Relaxed surfaces of NbTaSi4 (P6222)

Miller indices refer to the conventional cell with roughly a = 4.8 Å, c = 13.2 Å. A slab's termination, or an adsorbate's site, needn't be the most stable one. Unless it was free, the lattice is the bulk crystal's, which may come from another functional.

A (11-22) slab (12 Nb, 48 Si and 12 Ta atoms), relaxed in RPBE:
72
Lattice="8.3679 0 0 0 14.1208 0 0 0 22.5744" pbc="T T F"
Si 4.892 0.872 7.485
Si 0.743 7.917 7.497
Si 7.775 0.718 7.645
Si 3.585 7.773 7.642
Ta 2.113 0.804 7.703
Nb 6.304 7.878 7.675
Si 2.589 5.402 7.809
Si 6.779 12.451 7.811
Si 5.671 5.371 7.905
Si 1.468 12.413 7.87
Ta 8.318 5.47 7.977
Nb 4.122 12.531 7.955
Si 3.484 2.892 8.141
Si 7.681 9.951 8.141
Si 0.624 2.914 8.162
Si 4.802 9.963 8.188
Nb 6.294 2.876 8.36
Ta 2.11 9.934 8.368
Si 0.648 0.008 9.743
Si 4.839 7.071 9.729
Ta 6.288 0.017 9.812
Nb 2.109 7.071 9.828
Si 3.555 0.006 9.866
Si 7.737 7.072 9.868
Ta 4.157 4.547 10.041
Nb 8.339 11.6 10.045
Si 1.318 4.571 10.09
Si 5.497 11.635 10.082
Si 7.044 4.602 10.178
Si 2.852 11.669 10.171
Nb 2.105 2.086 10.483
Si 7.738 2.157 10.466
Ta 6.289 9.148 10.477
Si 3.55 9.211 10.475
Si 4.878 2.092 10.555
Si 0.693 9.146 10.563
Si 0.694 6.244 12.019
Si 4.877 13.31 12.011
Si 3.554 6.179 12.108
Nb 6.289 6.25 12.092
Si 7.734 13.246 12.099
Ta 2.105 13.308 12.097
Si 2.861 3.733 12.397
Si 7.036 10.788 12.403
Si 5.502 3.764 12.485
Ta 8.341 3.788 12.534
Si 1.313 10.821 12.493
Nb 4.155 10.856 12.53
Si 3.553 1.264 12.706
Nb 6.293 1.264 12.747
Si 7.738 8.33 12.709
Si 0.655 1.264 12.845
Ta 2.104 8.319 12.763
Si 4.832 8.328 12.831
Nb 2.11 5.46 14.215
Ta 6.294 12.522 14.207
Si 4.808 5.422 14.412
Si 7.668 5.443 14.434
Si 0.618 12.494 14.387
Si 3.497 12.506 14.433
Ta 4.134 2.865 14.597
Nb 8.306 9.926 14.619
Si 1.487 2.965 14.67
Si 5.651 10.043 14.705
Si 6.773 2.933 14.766
Si 2.595 10.005 14.764
Nb 2.12 0.457 14.9
Si 7.769 0.563 14.933
Ta 6.297 7.531 14.872
Si 3.591 7.617 14.929
Si 4.926 0.418 15.078
Si 0.708 7.463 15.089

A (11-22) slab with H added as an adsorbate (1 H, 12 Nb, 48 Si and 12 Ta atoms), relaxed in RPBE with the first 36 atoms held:
73
Lattice="8.3679 0 0 0 14.1208 0 0 0 22.5744" pbc="T T F"
Si 4.892 0.872 6.235
Si 0.743 7.917 6.247
Si 7.775 0.718 6.395
Si 3.585 7.773 6.392
Nb 6.304 7.878 6.425
Ta 2.113 0.804 6.453
Si 2.589 5.402 6.559
Si 1.468 12.413 6.62
Si 6.779 12.451 6.561
Si 5.671 5.371 6.655
Ta 8.318 5.47 6.727
Nb 4.122 12.531 6.705
Si 0.624 2.914 6.912
Si 3.484 2.892 6.891
Si 4.802 9.963 6.938
Si 7.681 9.951 6.891
Nb 6.294 2.876 7.11
Ta 2.11 9.934 7.118
Si 0.648 0.008 8.493
Si 4.839 7.071 8.479
Si 3.555 0.006 8.616
Ta 6.288 0.017 8.562
Nb 2.109 7.071 8.578
Si 7.737 7.072 8.618
Ta 4.157 4.547 8.791
Si 1.318 4.571 8.84
Si 5.497 11.635 8.832
Nb 8.339 11.6 8.795
Si 7.044 4.602 8.928
Si 2.852 11.669 8.921
Nb 2.105 2.086 9.233
Si 7.738 2.157 9.216
Ta 6.289 9.148 9.227
Si 3.55 9.211 9.225
Si 4.878 2.092 9.305
Si 0.693 9.146 9.313
Si 0.687 6.248 10.771
Nb 6.279 6.241 10.813
Si 7.733 13.243 10.845
Ta 2.103 13.308 10.843
Si 4.876 13.309 10.76
Si 3.553 6.18 10.859
Si 2.861 3.735 11.145
Si 5.506 3.767 11.233
Si 1.31 10.819 11.247
Si 7.037 10.782 11.156
Ta 8.348 3.788 11.284
Nb 4.164 10.851 11.275
Si 3.553 1.263 11.456
Nb 6.293 1.26 11.495
Ta 2.105 8.318 11.501
Si 7.738 8.318 11.475
Si 0.657 1.262 11.592
Si 4.843 8.316 11.604
Nb 2.104 5.465 12.961
Ta 6.294 12.527 12.954
Si 4.809 5.438 13.138
Si 0.617 12.496 13.131
Si 7.66 5.473 13.153
Si 3.5 12.51 13.168
Ta 4.136 2.873 13.342
Si 1.487 2.958 13.413
Nb 8.314 9.931 13.373
Si 5.647 10.039 13.441
Si 6.783 2.946 13.492
Si 2.608 9.997 13.503
Nb 2.12 0.453 13.656
Si 7.766 0.567 13.677
Si 3.566 7.618 13.679
Si 4.92 0.421 13.818
Si 0.741 7.489 13.824
Ta 6.274 7.522 13.782
H 6.008 6.923 15.469

A (11-22) slab with H added as an adsorbate (1 H, 12 Nb, 48 Si and 12 Ta atoms), relaxed in RPBE with the first 36 atoms held:
73
Lattice="8.3679 0 0 0 14.1208 0 0 0 22.5744" pbc="T T F"
Si 4.892 0.872 6.235
Si 0.743 7.917 6.247
Si 7.775 0.718 6.395
Si 3.585 7.773 6.392
Nb 6.304 7.878 6.425
Ta 2.113 0.804 6.453
Si 2.589 5.402 6.559
Si 1.468 12.413 6.62
Si 6.779 12.451 6.561
Si 5.671 5.371 6.655
Ta 8.318 5.47 6.727
Nb 4.122 12.531 6.705
Si 0.624 2.914 6.912
Si 3.484 2.892 6.891
Si 4.802 9.963 6.938
Si 7.681 9.951 6.891
Nb 6.294 2.876 7.11
Ta 2.11 9.934 7.118
Si 0.648 0.008 8.493
Si 4.839 7.071 8.479
Si 3.555 0.006 8.616
Ta 6.288 0.017 8.562
Nb 2.109 7.071 8.578
Si 7.737 7.072 8.618
Ta 4.157 4.547 8.791
Si 1.318 4.571 8.84
Si 5.497 11.635 8.832
Nb 8.339 11.6 8.795
Si 7.044 4.602 8.928
Si 2.852 11.669 8.921
Nb 2.105 2.086 9.233
Si 7.738 2.157 9.216
Ta 6.289 9.148 9.227
Si 3.55 9.211 9.225
Si 4.878 2.092 9.305
Si 0.693 9.146 9.313
Si 0.697 6.244 10.771
Nb 6.29 6.238 10.835
Ta 2.103 13.312 10.837
Si 4.883 13.307 10.762
Si 7.745 13.261 10.844
Si 3.549 6.174 10.86
Si 2.862 3.73 11.146
Si 5.501 3.76 11.238
Si 1.324 10.824 11.239
Si 7.05 10.799 11.157
Ta 8.341 3.784 11.282
Nb 4.167 10.847 11.286
Si 3.549 1.261 11.456
Nb 6.292 1.259 11.5
Ta 2.097 8.327 11.525
Si 7.724 8.325 11.456
Si 0.659 1.267 11.597
Si 4.836 8.299 11.561
Nb 2.111 5.451 12.966
Ta 6.274 12.518 12.983
Si 0.62 12.491 13.114
Si 4.819 5.42 13.167
Si 7.665 5.447 13.174
Si 3.468 12.521 13.153
Ta 4.127 2.87 13.345
Si 1.476 2.962 13.433
Nb 8.344 9.915 13.359
Si 5.629 10.024 13.438
Si 6.779 2.929 13.518
Si 2.648 9.993 13.526
Nb 2.11 0.46 13.649
Ta 6.302 7.537 13.619
Si 7.758 0.56 13.689
Si 3.591 7.598 13.679
Si 4.908 0.429 13.802
Si 0.722 7.457 13.827
H 5.586 11.442 14.438
